Relaxed structures from a DFT study of Co vacancy in CoSi2 (Fm-3m)

They can include metastable forms and reference structures, such as a clean host or a free molecule. Learned potentials proposed many of the starting structures, and made any amorphous part.

A periodic cell (Co31Si64), relaxed in r2SCAN:
95
Lattice="0 10.6311 0 0 0 10.6311 10.6311 0 0" pbc="T T T"
Co 0.001 0.001 0
Co 2.689 2.627 0
Co 7.943 2.627 0
Co 0 5.316 0
Co 5.316 5.316 0
Co 2.689 8.005 0
Co 7.943 8.005 0
Si 1.318 1.335 1.334
Si 3.999 1.318 1.317
Si 6.633 1.318 1.317
Si 9.315 1.335 1.334
Si 1.338 3.978 1.32
Si 3.982 3.999 1.334
Si 6.65 3.999 1.334
Si 9.294 3.978 1.32
Si 3.982 6.633 1.334
Si 6.65 6.633 1.334
Si 1.338 6.654 1.32
Si 9.294 6.654 1.32
Si 1.317 9.297 1.334
Si 3.998 9.314 1.317
Si 6.633 9.314 1.317
Si 9.315 9.297 1.334
Co 2.689 0.001 2.627
Co 7.943 0.001 2.627
Co 5.316 2.627 2.627
Co 5.316 8.005 2.627
Co 0.001 2.659 2.658
Co 2.657 5.316 2.658
Co 7.975 5.316 2.658
Co 0 7.973 2.658
Si 1.338 1.321 3.978
Si 3.982 1.335 3.998
Si 6.65 1.335 3.998
Si 9.294 1.321 3.978
Si 1.329 3.988 3.987
Si 3.995 3.978 3.978
Si 6.636 3.978 3.978
Si 9.303 3.988 3.987
Si 1.329 6.644 3.987
Si 9.303 6.644 3.987
Si 3.995 6.654 3.978
Si 6.636 6.654 3.978
Si 1.338 9.311 3.978
Si 3.982 9.297 3.998
Si 6.65 9.297 3.998
Si 9.294 9.311 3.978
Co 0.001 0.001 5.315
Co 5.316 0.001 5.315
Co 2.658 2.659 5.315
Co 7.974 2.659 5.315
Co 0 5.316 5.315
Co 5.316 5.316 5.315
Co 2.657 7.973 5.315
Co 7.974 7.973 5.315
Si 3.982 1.335 6.632
Si 6.65 1.335 6.632
Si 1.329 3.988 6.644
Si 9.303 3.988 6.644
Si 1.329 6.644 6.644
Si 9.303 6.644 6.644
Si 3.982 9.297 6.632
Si 6.65 9.297 6.632
Si 1.338 1.321 6.653
Si 9.294 1.321 6.653
Si 3.996 3.978 6.653
Si 6.636 3.978 6.653
Si 3.995 6.654 6.653
Si 6.636 6.654 6.653
Si 1.338 9.311 6.653
Si 9.294 9.311 6.653
Co 2.689 0.001 8.004
Co 7.943 0.001 8.004
Co 5.316 2.627 8.004
Co 0.001 2.659 7.972
Co 2.658 5.316 7.972
Co 7.974 5.316 7.972
Co 0 7.973 7.972
Co 5.316 8.005 8.004
Si 1.318 1.335 9.297
Si 3.999 1.318 9.313
Si 6.633 1.318 9.313
Si 9.315 1.335 9.297
Si 1.338 3.978 9.31
Si 3.982 3.999 9.297
Si 6.65 3.999 9.297
Si 9.294 3.978 9.31
Si 3.982 6.633 9.297
Si 6.65 6.633 9.297
Si 1.338 6.654 9.31
Si 9.294 6.654 9.31
Si 1.317 9.297 9.297
Si 3.998 9.314 9.313
Si 6.633 9.314 9.313
Si 9.315 9.297 9.297

A periodic cell (Co31Si64), relaxed in r2SCAN:
95
Lattice="0 10.6311 0 0 0 10.6311 10.6311 0 0" pbc="T T T"
Si 1.34 1.335 1.333
Si 6.7 1.275 1.306
Si 9.298 1.357 1.308
Si 1.35 3.983 1.325
Si 9.276 3.963 1.309
Si 1.327 6.646 1.315
Si 3.99 6.623 1.325
Si 6.638 6.633 1.333
Si 9.301 6.66 1.318
Si 1.312 9.303 1.318
Si 4.009 9.328 1.309
Si 6.615 9.307 1.308
Si 9.318 9.286 1.321
Si 3.932 1.282 1.384
Si 3.925 4.048 1.397
Si 6.692 4.04 1.383
Co 7.957 0.017 2.601
Co 5.347 2.626 2.555
Co 10.613 2.655 2.622
Co 5.317 7.991 2.622
Co 10.627 7.976 2.647
Co 2.638 5.335 2.682
Co 7.992 5.308 2.653
Co 2.665 10.612 2.652
Si 1.326 1.329 3.975
Si 3.993 1.337 3.986
Si 6.644 1.329 3.991
Si 9.301 1.319 3.986
Si 1.317 3.975 3.983
Si 3.999 3.974 3.972
Si 6.636 3.98 3.987
Si 9.312 3.982 3.999
Si 6.644 6.647 3.975
Si 9.306 6.647 3.986
Si 1.314 6.659 3.999
Si 3.998 6.656 3.983
Si 1.326 9.298 3.986
Si 3.991 9.292 3.999
Si 6.653 9.303 3.986
Si 9.29 9.314 3.97
Co 5.322 0.013 5.314
Co 10.626 0.001 5.314
Co 2.669 2.657 5.314
Co 7.96 2.651 5.314
Co 5.316 5.304 5.314
Co 10.629 5.311 5.314
Co 2.662 7.975 5.314
Co 7.972 7.978 5.314
Si 3.993 1.337 6.641
Si 6.644 1.329 6.636
Si 9.301 1.319 6.642
Si 1.317 3.975 6.645
Si 6.636 3.98 6.641
Si 9.312 3.981 6.629
Si 9.306 6.647 6.641
Si 1.313 6.659 6.629
Si 3.998 6.656 6.645
Si 1.325 9.298 6.642
Si 3.991 9.292 6.629
Si 6.653 9.303 6.641
Si 1.326 1.329 6.653
Si 3.999 3.974 6.656
Si 6.644 6.647 6.652
Si 9.291 9.313 6.658
Co 2.638 5.335 7.946
Co 7.956 0.015 8.026
Co 10.612 2.655 8.006
Co 7.992 5.308 7.975
Co 5.318 7.991 8.005
Co 10.627 7.976 7.981
Co 2.665 10.612 7.975
Co 5.347 2.626 8.073
Si 3.932 1.282 9.244
Si 3.925 4.048 9.231
Si 6.691 4.041 9.244
Si 1.34 1.335 9.295
Si 6.699 1.274 9.321
Si 9.297 1.357 9.32
Si 1.35 3.983 9.302
Si 9.276 3.963 9.319
Si 1.327 6.646 9.313
Si 3.99 6.623 9.302
Si 6.638 6.633 9.295
Si 9.301 6.661 9.31
Si 1.312 9.303 9.31
Si 4.009 9.328 9.319
Si 6.616 9.306 9.32
Si 9.318 9.286 9.307
Co 10.613 0.042 10.629
Co 2.76 2.641 10.629
Co 5.391 2.582 10.629
Co 5.332 5.213 10.629
Co 10.611 5.278 10.629
Co 2.694 7.993 10.629
Co 7.931 7.991 10.63
